Relaxed crystal structures

Li6TiO5 (I4mm), relaxed in r2SCAN:
{"group": "I4mm", "cell": {"a": 6.667, "c": 4.704}, "sites": [["Li", "4b", 0, 0.5, 0], ["Li", "8c", 0.1978, 0.1978, 0.0814], ["Ti", "2a", 0, 0, 0.6462], ["O", "2a", 0, 0, 0.2591], ["O", "8d", 0.2789, 0, 0.7591]]}

Ti2SiO6 (P42/mnm), relaxed in r2SCAN:
{"group": "P4_2/mnm", "cell": {"a": 4.455, "c": 8.61}, "sites": [["Si", "2a", 0, 0, 0], ["Ti", "4e", 0, 0, 0.3337], ["O", "4f", 0.2905, 0.2905, 0], ["O", "8j", 0.3123, 0.3123, 0.3462]]}
